Relaxed crystal structures

Rb2PtI6 (I4/m), relaxed in r2SCAN+rVV10:
{"group": "I4/m", "cell": {"a": 7.683, "c": 11.741}, "sites": [["Pt", "2a", 0, 0, 0], ["Rb", "4d", 0, 0.5, 0.25], ["I", "4e", 0, 0, 0.2294], ["I", "8h", 0.2068, 0.2833, 0]]}

CsPtI5 (C2/m), relaxed in r2SCAN+rVV10:
{"group": "C2/m", "cell": {"a": 11.127, "b": 11.74, "c": 8.729, "beta": 107.85}, "sites": [["Pt", "4i", 0.1656, 0, 0.1714], ["Cs", "4h", 0, 0.2645, 0.5], ["I", "4i", 0.9183, 0, 0.1532], ["I", "4i", 0.2351, 0, 0.4919], ["I", "4i", 0.4019, 0, 0.1574], ["I", "8j", 0.1685, 0.2303, 0.178]]}

PbPtI6 (C2/c), relaxed in r2SCAN+rVV10:
{"group": "C2/c", "cell": {"a": 7.078, "b": 12.899, "c": 13.83, "beta": 98.5}, "sites": [["Pt", "4c", 0.25, 0.25, 0], ["Pb", "4e", 0, 0.5779, 0.25], ["I", "8f", 0.596, 0.25, 0.1111], ["I", "8f", 0.1337, 0.3951, 0.1205], ["I", "8f", 0.1091, 0.1035, 0.1086]]}

SrPtI6 (C2/c), relaxed in r2SCAN+rVV10:
{"group": "C2/c", "cell": {"a": 10.665, "b": 9.618, "c": 11.594, "beta": 92.95}, "sites": [["Pt", "4c", 0.25, 0.25, 0], ["Sr", "4e", 0, 0.5372, 0.25], ["I", "8f", 0.4853, 0.3173, 0.0747], ["I", "8f", 0.1846, 0.5196, 0.0017], ["I", "8f", 0.1877, 0.2233, 0.2205]]}

BaPtI6 (C2/c), relaxed in r2SCAN+rVV10:
{"group": "C2/c", "cell": {"a": 10.725, "b": 9.83, "c": 11.773, "beta": 92.53}, "sites": [["Pt", "4c", 0.25, 0.25, 0], ["Ba", "4e", 0, 0.5333, 0.25], ["I", "8f", 0.4868, 0.3142, 0.0658], ["I", "8f", 0.1904, 0.5157, 0.0048], ["I", "8f", 0.1941, 0.2213, 0.2195]]}

Cs2PtI4 (P42/mnm), relaxed in r2SCAN+rVV10:
{"group": "P4_2/mnm", "cell": {"a": 7.666, "c": 11.514}, "sites": [["Cs", "4d", 0, 0.5, 0.25], ["Pt", "2a", 0, 0, 0], ["I", "4e", 0, 0, 0.2279], ["I", "4f", 0.2425, 0.2425, 0]]}
